Relaxed surfaces of CsNb16Si4Te16 (P4/m)

Miller indices refer to the conventional cell with roughly a = 14.7 Å, c = 4.9 Å. A slab's termination, or an adsorbate's site, needn't be the most stable one. Unless it was free, the lattice is the bulk crystal's, which may come from another functional.

A (100) slab (2 Cs, 32 Nb, 8 Si and 32 Te atoms), relaxed in r2SCAN+rVV10 with the first 16 atoms held:
74
Lattice="4.8468 0 0 0 14.6706 0 0 0 45.9469" pbc="T T F"
Nb 0 2.194 19.99
Nb 2.423 12.624 20.362
Te 2.423 3.761 20.475
Te 0 11.164 21.079
Nb 2.423 1.062 21.335
Nb 0 13.97 21.48
Te 0 1.8 22.804
Te 2.423 8.524 22.861
Te 0 5.543 23.115
Te 2.423 13.48 23.086
Nb 0 8.039 24.428
Nb 2.423 6.26 24.575
Te 0 10.852 24.821
Te 2.423 3.535 25.431
Nb 2.423 9.384 25.56
Nb 0 5.141 25.922
Te 2.423 8.424 7.974
Te 0 5.427 8.303
Nb 0 7.979 9.542
Nb 2.423 6.209 9.743
Te 0 10.816 9.841
Nb 2.423 9.363 10.649
Te 2.423 3.495 10.678
Nb 0 5.123 11.122
Si 1.212 7.339 11.758
Si 3.635 7.339 11.758
Nb 0 9.556 12.391
Cs 0 0.091 12.513
Nb 2.423 5.318 12.874
Te 2.423 11.175 12.867
Te 0 3.879 13.677
Nb 2.423 8.469 13.775
Nb 0 6.696 13.969
Te 0 9.227 15.212
Te 2.423 1.202 15.487
Te 2.423 6.252 15.553
Te 0 12.852 15.78
Nb 0 0.698 17.1
Nb 2.423 13.611 17.24
Te 0 3.511 17.484
Te 2.423 10.906 18.094
Nb 2.423 2.046 18.215
Nb 0 12.479 18.586
Si 1.212 0 19.291
Si 3.635 0 19.291
Si 1.212 7.335 26.621
Si 3.635 7.335 26.621
Cs 0 14.644 26.829
Nb 0 9.528 27.321
Nb 2.423 5.287 27.682
Te 2.423 11.136 27.814
Te 0 3.818 28.425
Nb 2.423 8.411 28.667
Nb 0 6.631 28.813
Te 0 9.128 30.127
Te 2.423 1.141 30.174
Te 2.423 6.147 30.381
Te 0 12.824 30.506
Nb 0 0.67 31.798
Nb 2.423 13.585 31.963
Te 0 3.482 32.147
Te 2.423 10.893 32.837
Nb 2.423 2.035 32.891
Nb 0 12.465 33.326
Si 1.212 0.002 34.003
Si 3.635 0.002 34.003
Nb 0 2.207 34.669
Te 2.423 3.784 35.122
Nb 2.423 12.637 35.084
Te 0 11.183 35.851
Nb 2.423 1.093 36.035
Nb 0 14.001 36.21
Te 0 1.868 37.483
Te 2.423 13.524 37.777

A (130) slab (3 Cs, 48 Nb, 12 Si and 48 Te atoms), relaxed in r2SCAN+rVV10 with the first 68 atoms held:
111
Lattice="4.8468 0 0 0 46.3924 0 0 0 33.4704" pbc="T T F"
Nb 2.423 41.791 12.469
Te 0 16.971 12.692
Te 0 40.179 12.688
Te 0 11.002 12.829
Te 0 34.203 12.841
Te 2.423 13.929 13.507
Nb 0 22.736 13.454
Te 2.423 37.111 13.543
Nb 0 45.931 13.458
Nb 0 19.515 13.954
Nb 0 42.715 13.956
Te 2.423 0.873 14.413
Te 2.423 8.406 14.418
Nb 2.423 21.25 14.377
Te 2.423 24.105 14.427
Cs 0 27.835 14.416
Te 2.423 31.566 14.404
Nb 2.423 44.432 14.376
Nb 2.423 11.239 14.456
Nb 2.423 34.421 14.454
Nb 0 12.956 14.875
Nb 0 36.156 14.877
Te 2.423 18.56 15.288
Te 2.423 41.742 15.324
Nb 0 9.74 15.374
Nb 0 32.934 15.377
Te 0 21.468 15.99
Te 0 44.669 16.002
Te 0 15.492 16.143
Te 0 38.7 16.139
Nb 2.423 13.88 16.362
Nb 2.423 37.074 16.376
Si 1.212 11.598 16.735
Si 3.635 11.598 16.735
Si 1.212 34.794 16.735
Si 3.635 34.794 16.735
Nb 2.423 9.317 17.108
Nb 2.423 32.515 17.095
Te 0 7.704 17.327
Te 0 30.888 17.331
Te 0 1.728 17.481
Te 0 24.92 17.468
Nb 0 13.456 18.097
Te 2.423 27.847 18.146
Nb 0 36.654 18.093
Te 2.423 4.636 18.182
Nb 0 10.24 18.595
Nb 0 33.433 18.594
Nb 2.423 11.957 19.015
Nb 2.423 35.167 19.017
Te 2.423 45.484 19.043
Nb 2.423 1.947 19.093
Te 2.423 14.79 19.052
Te 2.423 22.324 19.058
Nb 2.423 25.156 19.095
Te 2.423 38.023 19.066
Cs 0 41.753 19.055
Nb 0 3.681 19.516
Nb 0 26.874 19.515
Te 2.423 32.477 19.927
Nb 0 0.46 20.016
Te 2.423 9.267 19.964
Nb 0 23.658 20.013
Te 0 12.194 20.641
Te 0 35.386 20.629
Te 0 6.226 20.779
Te 0 29.41 20.783
Nb 2.423 27.797 21.001
Te 0 20.295 8.193
Te 0 43.457 8.187
Te 2.423 0.007 8.899
Te 2.423 23.227 8.912
Te 2.423 17.696 9.762
Nb 2.423 20.536 9.814
Te 2.423 40.874 9.786
Nb 2.423 43.714 9.812
Nb 0 22.259 10.235
Nb 0 45.432 10.225
Nb 0 19.022 10.728
Nb 0 42.213 10.733
Te 0 1.58 11.491
Te 0 24.821 11.502
Nb 2.423 23.161 11.744
Nb 2.423 46.349 11.733
Si 1.212 20.878 12.093
Si 3.635 20.878 12.093
Si 1.212 44.073 12.091
Si 3.635 44.073 12.091
Nb 2.423 18.599 12.452
Nb 2.423 4.601 21.023
Si 1.212 2.321 21.374
Si 3.635 2.321 21.374
Si 1.212 25.516 21.379
Si 3.635 25.516 21.379
Nb 2.423 0.047 21.732
Nb 2.423 23.241 21.738
Te 0 21.616 21.98
Te 0 44.786 21.99
Nb 0 4.178 22.735
Nb 0 27.376 22.738
Cs 0 9.027 22.964
Nb 0 0.964 23.24
Nb 0 24.157 23.245
Nb 2.423 2.695 23.655
Te 2.423 5.577 23.716
Nb 2.423 25.875 23.659
Te 2.423 28.715 23.684
Te 2.423 0.011 24.567
Te 2.423 23.189 24.573
Te 0 2.934 25.283
Te 0 26.132 25.284

A (310) slab (3 Cs, 48 Nb, 12 Si and 48 Te atoms), relaxed in r2SCAN+rVV10 with the first 62 atoms held:
111
Lattice="4.8468 0 0 0 46.3924 0 0 0 33.6214" pbc="T T F"
Te 2.423 20.804 12.829
Te 2.423 44.011 12.867
Nb 2.423 9.99 13.827
Nb 2.423 13.265 13.773
Nb 2.423 33.193 13.839
Nb 2.423 36.45 13.78
Te 0 0.448 13.99
Te 0 18.056 14.043
Te 0 23.637 14.001
Te 0 41.263 14.051
Cs 0 4.639 14.491
Nb 0 11.624 14.475
Nb 0 20.847 14.508
Nb 0 34.824 14.474
Nb 0 44.047 14.507
Te 0 14.408 14.932
Te 0 37.615 14.939
Te 0 8.831 14.992
Te 0 32.034 14.981
Nb 2.423 22.478 15.143
Nb 2.423 19.221 15.203
Nb 2.423 42.406 15.209
Nb 2.423 45.681 15.155
Te 2.423 11.66 16.115
Te 2.423 34.866 16.153
Te 2.423 1.662 16.739
Te 2.423 24.821 16.749
Nb 0 18.573 16.836
Si 1.212 20.877 16.811
Si 3.635 20.877 16.811
Nb 0 23.18 16.785
Nb 0 41.77 16.84
Si 1.212 44.073 16.811
Si 3.635 44.073 16.811
Nb 0 46.375 16.781
Te 2.423 16.933 16.873
Te 2.423 40.091 16.883
Te 2.423 6.887 17.468
Te 2.423 30.093 17.506
Nb 2.423 22.532 18.419
Nb 2.423 45.74 18.412
Nb 2.423 19.275 18.478
Nb 2.423 42.465 18.466
Te 0 9.719 18.64
Te 0 32.922 18.63
Te 0 4.139 18.683
Te 0 27.345 18.69
Nb 0 6.929 19.147
Nb 0 20.906 19.113
Nb 0 30.129 19.146
Cs 0 37.114 19.13
Nb 0 44.099 19.114
Te 0 0.49 19.571
Te 0 18.116 19.62
Te 0 23.697 19.578
Te 0 41.306 19.631
Nb 2.423 5.304 19.842
Nb 2.423 8.56 19.783
Nb 2.423 28.488 19.849
Nb 2.423 31.763 19.795
Te 2.423 20.949 20.792
Te 2.423 44.135 20.755
Te 2.423 11.488 8.23
Te 2.423 34.743 8.22
Te 0 14.314 9.322
Te 0 37.556 9.346
Te 0 8.721 9.428
Te 0 31.961 9.413
Nb 0 11.528 9.863
Nb 0 34.763 9.859
Nb 2.423 13.18 10.504
Nb 2.423 36.403 10.518
Nb 2.423 9.901 10.577
Nb 2.423 33.139 10.56
Nb 0 13.894 12.128
Te 2.423 15.54 12.093
Nb 0 37.101 12.141
Te 2.423 38.745 12.126
Nb 0 9.282 12.206
Si 1.212 11.59 12.169
Si 3.635 11.59 12.169
Te 2.423 30.85 12.242
Nb 0 32.49 12.196
Si 1.212 34.793 12.167
Si 3.635 34.793 12.167
Te 2.423 7.582 12.276
Nb 0 9.263 21.426
Te 2.423 10.903 21.38
Si 1.212 30.163 21.448
Si 3.635 30.163 21.448
Nb 0 32.462 21.421
Te 2.423 34.157 21.367
Te 2.423 3.007 21.496
Nb 0 4.652 21.48
Si 1.212 6.96 21.454
Si 3.635 6.96 21.454
Te 2.423 26.179 21.51
Nb 0 27.866 21.493
Nb 2.423 5.35 23.104
Nb 2.423 8.613 23.062
Cs 0 23.606 23.113
Nb 2.423 28.557 23.1
Nb 2.423 31.828 23.052
Nb 0 6.989 23.762
Nb 0 30.194 23.756
Te 0 9.792 24.21
Te 0 32.995 24.208
Te 0 4.197 24.275
Te 0 27.39 24.313
Te 2.423 7.009 25.403
Te 2.423 30.228 25.393

A (120) slab (2 Cs, 32 Nb, 8 Si and 32 Te atoms), relaxed in r2SCAN+rVV10 with the first 47 atoms held:
74
Lattice="4.8468 0 0 0 32.8044 0 0 0 34.1108" pbc="T T F"
Te 2.423 12.606 12.543
Te 2.423 7.009 12.664
Nb 2.423 9.808 13.101
Nb 0 21.332 13.736
Nb 0 8.194 13.798
Nb 0 11.449 13.76
Nb 0 18.072 13.776
Nb 2.423 19.729 14.44
Te 0 32.769 14.751
Te 2.423 22.549 14.893
Te 2.423 16.938 14.961
Te 0 5.903 15.444
Si 1.212 9.841 15.409
Si 3.635 9.841 15.409
Nb 2.423 12.153 15.362
Te 0 13.78 15.374
Cs 0 26.244 15.409
Nb 2.423 7.53 15.456
Te 2.423 2.745 15.857
Te 2.423 29.938 15.925
Te 0 19.718 16.067
Nb 2.423 32.758 16.378
Nb 0 1.611 17.042
Nb 0 11.488 17.02
Nb 0 8.234 17.058
Nb 0 31.155 17.082
Nb 2.423 9.875 17.716
Te 0 22.926 18.019
Te 2.423 12.674 18.154
Te 2.423 7.077 18.275
Si 1.212 0 18.689
Si 3.635 0 18.689
Nb 2.423 2.308 18.656
Te 0 3.951 18.652
Te 0 28.853 18.727
Nb 2.423 30.497 18.723
Te 2.423 25.727 19.103
Te 2.423 20.131 19.225
Te 0 9.879 19.36
Nb 2.423 22.93 19.662
Nb 0 1.649 20.297
Nb 0 24.57 20.321
Nb 0 31.194 20.336
Nb 0 21.316 20.359
Nb 2.423 0.047 21.001
Te 2.423 2.866 21.454
Te 2.423 30.059 21.522
Te 0 19.604 8.176
Te 2.423 22.403 9.289
Te 2.423 16.765 9.365
Cs 0 13.318 9.639
Nb 2.423 19.617 9.82
Nb 0 18.023 10.531
Nb 0 21.277 10.47
Te 0 9.791 11.426
Si 1.212 19.678 12.131
Si 3.635 19.678 12.131
Nb 2.423 21.979 12.093
Te 0 23.65 12.066
Te 0 15.747 12.239
Nb 2.423 17.373 12.161
Nb 2.423 25.281 21.923
Te 0 26.905 21.922
Te 0 19.02 22.02
Nb 2.423 20.662 22.008
Si 1.212 22.966 21.975
Si 3.635 22.966 21.975
Te 0 0.046 22.637
Nb 0 21.358 23.63
Nb 0 24.618 23.58
Nb 2.423 23.002 24.281
Te 2.423 25.811 24.707
Te 2.423 20.214 24.807
Te 0 23.027 25.925

A (210) slab (2 Cs, 32 Nb, 8 Si and 32 Te atoms), relaxed in r2SCAN+rVV10 with the first 48 atoms held:
74
Lattice="4.8468 0 0 0 32.8044 0 0 0 34.0481" pbc="T T F"
Te 2.423 28.873 12.72
Te 0 6.658 13.025
Nb 0 9.486 13.091
Nb 2.423 1.877 13.435
Nb 2.423 11.191 13.489
Nb 2.423 7.975 14.008
Nb 2.423 31.447 13.952
Nb 0 0.351 14.362
Te 0 3.172 14.421
Te 2.423 13.737 14.747
Te 2.423 19.064 14.751
Nb 0 12.118 15.015
Te 0 30.464 15.269
Si 1.212 9.841 15.366
Si 3.635 9.841 15.366
Cs 0 26.244 15.366
Te 0 22.023 15.463
Nb 0 7.564 15.717
Te 2.423 0.619 15.981
Te 2.423 5.946 15.985
Te 0 16.511 16.311
Nb 0 19.331 16.37
Nb 2.423 11.707 16.724
Nb 2.423 21.041 16.78
Nb 2.423 8.492 17.243
Nb 2.423 17.806 17.297
Nb 0 10.196 17.641
Te 0 13.025 17.707
Te 2.423 23.614 18.012
Te 2.423 28.889 17.996
Nb 0 21.958 18.292
Te 0 7.506 18.538
Si 1.212 19.683 18.646
Si 3.635 19.683 18.646
Te 0 31.859 18.755
Nb 0 17.407 19.001
Te 2.423 10.476 19.297
Te 2.423 15.751 19.281
Te 0 26.341 19.586
Nb 0 29.169 19.652
Nb 2.423 21.56 19.996
Nb 2.423 30.873 20.05
Nb 2.423 18.325 20.513
Nb 2.423 27.658 20.569
Nb 0 20.034 20.923
Te 0 22.854 20.981
Te 2.423 0.615 21.308
Nb 0 31.801 21.576
Te 2.423 32.189 8.186
Te 0 2.345 8.862
Cs 0 6.26 9.526
Te 0 29.614 9.75
Nb 0 32.451 9.806
Nb 2.423 1.356 10.227
Nb 2.423 30.934 10.728
Te 2.423 9.189 11.411
Te 2.423 3.932 11.468
Nb 0 2.265 11.72
Si 1.212 -0.003 12.088
Si 3.635 -0.003 12.088
Te 0 12.168 12.17
Nb 0 30.531 12.435
Te 0 17.354 21.839
Si 1.212 29.525 21.931
Si 3.635 29.525 21.931
Nb 0 27.243 22.283
Te 2.423 20.311 22.54
Te 2.423 25.619 22.528
Nb 2.423 31.389 23.29
Nb 2.423 28.165 23.791
Nb 0 29.88 24.212
Te 0 32.717 24.257
Te 0 27.187 25.113
Te 2.423 30.132 25.833

A (101) slab (3 Cs, 48 Nb, 12 Si and 48 Te atoms), relaxed in r2SCAN+rVV10 with the first 43 atoms held:
111
Lattice="14.6706 0 0 0 15.4505 0 0 0 30.2572" pbc="T T F"
Si 7.335 3.421 12.822
Te 6.147 7.372 12.792
Si 0 11.146 12.821
Te 5.543 15.161 12.771
Te 1.191 7.158 12.863
Te 1.8 14.866 12.869
Nb 8.411 5.744 13.33
Nb 13.97 13.609 13.284
Te 11.164 13.229 13.41
Nb 5.286 4.809 13.639
Te 11.135 4.932 13.598
Nb 2.194 12.195 13.751
Nb 12.477 10.858 14.193
Te 3.535 2.671 14.345
Nb 9.384 2.793 14.305
Te 3.507 9.824 14.534
Nb 6.26 1.858 14.614
Nb 0.7 9.443 14.66
Te 13.48 0.444 15.081
Si 7.335 4.181 15.122
Te 12.87 8.187 15.075
Si 0 11.906 15.123
Te 8.524 0.23 15.152
Te 9.128 7.891 15.173
Nb 6.631 6.644 15.585
Nb 1.062 14.232 15.63
Te 3.818 6.271 15.708
Nb 12.624 13.308 15.936
Te 3.761 13.415 15.9
Nb 9.529 5.226 16.053
Cs 0 4.561 16.273
Nb 5.141 3.896 16.493
Te 10.909 11.158 16.646
Nb 2.046 11.265 16.61
Te 10.852 2.852 16.838
Nb 13.609 10.341 16.916
Nb 8.039 2.478 16.961
Te 5.543 1.231 17.373
Si 7.335 4.941 17.424
Te 6.147 8.893 17.394
Si 0 12.667 17.423
Te 1.8 0.936 17.471
Te 1.191 8.678 17.465
Te 6.175 5.574 7.896
Si 0.019 9.587 8.245
Te 1.763 13.283 8.288
Te 10.949 3.339 8.678
Nb 13.988 11.994 8.723
Te 11.22 11.624 8.828
Nb 8.422 4.402 8.944
Nb 2.131 10.664 9.186
Nb 5.234 3.395 9.259
Te 3.745 1.085 9.409
Nb 12.561 9.307 9.634
Nb 9.481 1.373 9.929
Te 3.503 8.355 9.958
Nb 0.737 7.979 10.093
Te 8.525 14.267 10.114
Nb 6.275 0.378 10.231
Si 7.353 2.616 10.311
Te 13.43 14.293 10.406
Te 12.967 6.66 10.489
Te 9.145 6.471 10.603
Si 0.006 10.387 10.588
Nb 6.636 5.096 10.995
Nb 1.046 12.702 11.003
Te 3.754 4.788 11.135
Te 3.744 11.899 11.231
Nb 12.619 11.748 11.326
Cs 0.008 2.613 11.398
Nb 9.495 3.728 11.454
Nb 5.184 2.398 11.874
Te 10.935 9.587 12.006
Nb 2.058 9.747 12.001
Nb 8.053 1.011 12.329
Te 10.917 1.353 12.293
Nb 13.628 8.797 12.309
Nb 8.397 7.285 17.936
Te 11.094 14.739 17.947
Nb 13.96 15.085 17.905
Te 11.11 6.5 18.232
Nb 5.276 6.325 18.261
Nb 2.15 13.694 18.372
Nb 12.511 12.379 18.797
Nb 9.398 4.346 18.923
Te 3.563 4.179 19.046
Te 3.567 11.301 19.097
Nb 6.286 3.384 19.243
Nb 0.688 10.992 19.253
Si 7.34 5.697 19.658
Te 9.053 9.406 19.75
Te 12.817 9.648 19.652
Te 8.569 1.805 19.832
Si 14.655 13.486 19.935
Nb 1.061 0.266 20.018
Te 13.499 1.88 20.063
Nb 6.618 8.107 20.148
Te 3.847 7.743 20.324
Nb 12.532 14.754 20.296
Nb 9.461 6.775 20.612
Cs 0.146 6.594 20.658
Te 3.551 15.006 20.889
Nb 2.103 12.68 20.978
Nb 5.228 5.418 21.073
Nb 13.594 11.717 21.311
Te 10.834 4.464 21.422
Nb 8.053 4.09 21.516
Te 11.097 12.808 21.592
Te 5.606 2.805 21.967
Si 7.342 6.497 22.002
Te 1.166 10.436 22.288

A (201) slab (3 Cs, 48 Nb, 12 Si and 48 Te atoms), relaxed in r2SCAN+rVV10 with the first 51 atoms held:
111
Lattice="14.6706 0 0 0 17.5838 0 0 0 30.5231" pbc="T T F"
Nb 5.141 4.76 12.693
Nb 12.477 13.548 12.695
Nb 8.411 8.387 13.2
Nb 1.062 17.181 13.199
Te 10.852 3.842 13.299
Si 7.335 6.012 13.318
Te 3.507 12.64 13.295
Si 0 14.804 13.318
Nb 8.039 3.514 13.516
Nb 0.7 12.305 13.516
Nb 5.286 7.566 13.743
Te 11.135 7.673 13.672
Nb 12.624 16.369 13.736
Te 3.761 16.463 13.673
Te 5.543 2.418 14.24
Te 12.87 11.201 14.246
Te 1.8 2.158 14.412
Te 9.128 10.942 14.417
Nb 9.384 5.794 14.914
Nb 2.046 14.575 14.921
Te 3.535 5.686 14.985
Te 10.909 14.48 14.984
Nb 13.97 1.054 15.141
Nb 6.631 9.846 15.141
Si 7.335 7.348 15.339
Si 0 16.139 15.339
Te 11.164 0.72 15.362
Te 3.818 9.518 15.358
Nb 6.26 4.972 15.457
Nb 13.609 13.762 15.458
Nb 9.529 8.6 15.965
Nb 2.194 17.395 15.962
Te 13.48 3.73 16.278
Te 6.147 12.49 16.299
Te 8.524 3.542 16.402
Cs 0 8.016 16.35
Te 1.191 12.301 16.423
Nb 5.141 7.432 16.736
Nb 12.477 16.22 16.739
Nb 1.062 2.269 17.243
Nb 8.411 11.059 17.244
Te 10.852 6.514 17.343
Te 3.507 15.312 17.339
Si 7.335 8.684 17.362
Si 0 17.476 17.362
Nb 8.039 6.186 17.56
Nb 0.7 14.977 17.56
Te 3.761 1.551 17.717
Te 11.135 10.345 17.716
Nb 12.624 1.457 17.78
Nb 5.286 10.238 17.787
Te 6.18 6.757 7.987
Te 13.5 15.53 7.966
Te 10.911 4.764 9.325
Nb 8.405 5.902 9.328
Te 3.505 13.486 9.282
Nb 1.047 14.682 9.317
Nb 5.221 5.047 9.893
Nb 12.542 13.845 9.895
Te 9.151 8.343 10.381
Te 1.819 17.119 10.369
Te 11.067 11.654 10.62
Te 3.694 2.886 10.666
Nb 9.423 3.229 11.049
Si 7.322 4.555 11.133
Nb 6.633 7.136 11.12
Nb 2.068 11.996 11.066
Si 14.649 13.348 11.135
Nb 13.968 15.928 11.122
Te 3.755 6.905 11.337
Te 11.097 15.69 11.347
Nb 6.23 2.382 11.615
Nb 13.569 11.171 11.613
Te 8.461 0.824 11.929
Nb 9.477 5.925 11.914
Nb 2.135 14.711 11.911
Te 1.118 9.584 12.021
Cs 0.193 4.735 12.131
Te 13.455 1.051 12.216
Te 6.132 9.831 12.241
Te 5.54 5.085 18.295
Te 12.843 13.879 18.295
Te 1.737 4.794 18.459
Te 9.088 13.561 18.453
Nb 9.397 8.482 18.961
Nb 2.053 17.264 18.963
Te 3.569 8.389 19.107
Te 10.929 17.183 19.081
Nb 13.959 3.643 19.174
Nb 6.645 12.44 19.165
Si 0.004 1.195 19.322
Si 7.347 9.988 19.321
Te 11.199 3.335 19.405
Te 3.876 12.145 19.428
Nb 6.285 7.65 19.518
Nb 13.623 16.443 19.52
Nb 2.14 2.451 19.961
Nb 9.489 11.24 19.966
Cs 0.127 11.249 20.077
Te 8.554 6.266 20.492
Te 1.227 15.044 20.501
Nb 12.555 1.295 20.75
Nb 5.242 10.09 20.757
Te 3.46 0.412 21.343
Te 10.857 9.203 21.34
Si 0.007 2.568 21.379
Si 7.365 11.362 21.378
Nb 0.677 0.112 21.542
Nb 8.058 8.905 21.532
Te 5.599 7.787 22.295
Te 12.893 16.564 22.287

A (201) slab (5 Cs, 80 Nb, 20 Si and 80 Te atoms), relaxed in r2SCAN+rVV10 with the first 51 atoms held:
185
Lattice="14.6706 0 0 0 17.5838 0 0 0 38.6107" pbc="T T F"
Nb 5.141 7.432 16.736
Nb 12.477 16.22 16.739
Nb 1.062 2.269 17.243
Nb 8.411 11.059 17.244
Te 10.852 6.514 17.343
Te 3.507 15.312 17.339
Si 7.335 8.684 17.362
Si 0 17.476 17.362
Nb 8.039 6.186 17.56
Nb 0.7 14.977 17.56
Te 3.761 1.551 17.717
Te 11.135 10.345 17.716
Nb 12.624 1.457 17.78
Nb 5.286 10.238 17.787
Te 5.543 5.09 18.284
Te 12.87 13.873 18.289
Te 1.8 4.83 18.455
Te 9.128 13.614 18.461
Te 3.535 8.358 19.029
Nb 9.384 8.466 18.958
Nb 2.046 17.246 18.965
Te 10.909 17.152 19.028
Nb 13.97 3.726 19.185
Nb 6.631 12.518 19.185
Si 0 1.228 19.383
Te 11.164 3.391 19.406
Si 7.335 10.019 19.383
Te 3.818 12.19 19.402
Nb 6.26 7.644 19.501
Nb 13.609 16.434 19.502
Nb 2.194 2.483 20.006
Nb 9.529 11.272 20.008
Te 13.48 6.402 20.321
Te 6.147 15.162 20.343
Te 8.524 6.214 20.446
Cs 0 10.688 20.394
Te 1.191 14.973 20.467
Nb 12.477 1.308 20.782
Nb 5.141 10.103 20.78
Nb 1.062 4.941 21.287
Nb 8.411 13.731 21.288
Te 3.507 0.4 21.383
Si 0 2.564 21.405
Te 10.852 9.185 21.387
Si 7.335 11.356 21.405
Nb 0.7 0.065 21.604
Nb 8.039 8.858 21.603
Nb 12.624 4.129 21.823
Te 3.761 4.223 21.761
Nb 5.286 12.91 21.831
Te 11.135 13.017 21.76
Te 6.21 6.677 7.982
Te 13.521 15.389 7.978
Nb 8.439 5.841 9.332
Nb 1.069 14.557 9.342
Te 10.96 4.729 9.383
Te 3.54 13.377 9.363
Nb 5.251 4.979 9.901
Nb 12.555 13.736 9.932
Te 9.155 8.301 10.369
Te 1.824 17.02 10.358
Te 3.732 2.825 10.717
Te 11.066 11.576 10.726
Nb 9.482 3.198 11.125
Si 7.356 4.498 11.126
Nb 6.647 7.095 11.102
Nb 13.975 15.846 11.115
Nb 2.104 11.913 11.172
Si 14.664 13.242 11.158
Te 3.778 6.858 11.319
Te 11.111 15.619 11.348
Nb 6.254 2.338 11.715
Nb 13.554 11.093 11.753
Nb 9.502 5.899 11.925
Nb 2.147 14.634 11.94
Te 8.506 0.81 12.046
Cs 0.149 4.692 12.148
Te 13.45 0.992 12.196
Te 1.117 9.524 12.16
Te 6.125 9.802 12.225
Nb 5.185 4.739 12.698
Nb 12.506 13.505 12.733
Nb 8.396 8.361 13.189
Nb 1.044 17.118 13.179
Si 7.341 5.982 13.296
Si 14.666 14.742 13.312
Te 10.916 3.864 13.394
Te 3.552 12.613 13.411
Nb 8.046 3.533 13.519
Te 11.147 7.688 13.638
Nb 0.682 12.288 13.561
Te 3.765 16.438 13.65
Nb 5.302 7.538 13.733
Nb 12.639 16.32 13.739
Te 1.816 2.121 14.391
Te 5.536 2.405 14.37
Te 9.119 10.938 14.396
Te 12.836 11.181 14.419
Nb 9.378 5.804 14.903
Nb 2.03 14.556 14.925
Te 3.53 5.678 14.984
Te 10.892 14.471 15.012
Nb 13.968 1.037 15.131
Nb 6.625 9.842 15.138
Te 11.159 0.71 15.346
Si 7.336 7.346 15.331
Te 3.81 9.505 15.346
Si 0.002 16.125 15.333
Nb 6.273 4.983 15.451
Nb 13.614 13.762 15.471
Nb 9.526 8.606 15.962
Nb 2.191 17.385 15.961
Cs 0.059 7.897 16.234
Te 13.486 3.719 16.268
Te 6.148 12.489 16.301
Te 8.538 3.546 16.423
Te 1.191 12.29 16.475
Te 5.541 7.762 22.33
Te 12.865 16.548 22.336
Te 1.773 7.52 22.492
Te 9.106 16.295 22.503
Nb 2.047 2.342 23.005
Nb 9.389 11.139 22.995
Te 10.911 2.239 23.077
Te 3.546 11.034 23.091
Nb 13.952 6.397 23.238
Nb 6.623 15.182 23.255
Si -0.001 3.904 23.425
Te 11.142 6.042 23.447
Si 7.341 12.689 23.427
Nb 13.615 1.523 23.542
Nb 6.274 10.312 23.544
Te 3.815 14.842 23.48
Nb 2.178 5.178 24.054
Nb 9.528 13.952 24.053
Cs 0.116 13.518 24.154
Te 13.413 9.068 24.429
Te 1.206 0.074 24.516
Te 6.104 0.244 24.483
Te 8.541 8.889 24.49
Nb 12.483 3.979 24.834
Nb 5.165 12.759 24.852
Nb 1.017 7.644 25.339
Nb 8.394 16.413 25.349
Te 3.518 3.097 25.423
Si 14.66 5.241 25.442
Te 10.897 11.874 25.417
Si 7.349 14.015 25.451
Nb 8.073 11.536 25.648
Nb 0.706 2.762 25.65
Te 3.712 6.984 25.834
Te 11.111 15.758 25.816
Nb 12.589 6.78 25.891
Nb 5.284 15.549 25.937
Te 12.859 1.637 26.378
Te 5.579 10.41 26.388
Te 9.058 1.327 26.58
Te 1.671 10.168 26.566
Nb 2.043 5.05 27.048
Nb 9.424 13.83 27.045
Te 10.918 4.901 27.182
Te 3.594 13.675 27.239
Nb 6.632 0.175 27.315
Nb 13.907 8.986 27.292
Si 14.65 6.542 27.415
Si 7.364 15.31 27.43
Te 11.149 8.642 27.523
Nb 13.625 4.196 27.61
Nb 6.323 12.965 27.622
Te 3.865 17.442 27.589
Nb 2.096 7.824 28.066
Nb 9.49 16.584 28.076
Cs 0.1 16.557 28.166
Te 1.243 2.815 28.581
Te 8.614 11.595 28.569
Nb 12.53 6.611 28.854
Nb 5.263 15.383 28.888
Te 3.446 5.791 29.43
Te 10.894 14.548 29.418
Si 14.637 7.902 29.486
Si 7.379 16.664 29.505
Nb 0.668 5.456 29.632
Nb 8.098 14.217 29.631
Te 12.898 4.292 30.38
Te 5.656 13.071 30.404
